Relaxed crystal structures

MgHg4Se5 (I-4), relaxed in r2SCAN+rVV10:
{"group": "I-4", "cell": {"a": 9.644, "c": 6.098}, "sites": [["Mg", "2a", 0, 0, 0], ["Hg", "8g", 0.0992, 0.2976, 0.501], ["Se", "2c", 0, 0.5, 0.25], ["Se", "8g", 0.0973, 0.8048, 0.7591]]}
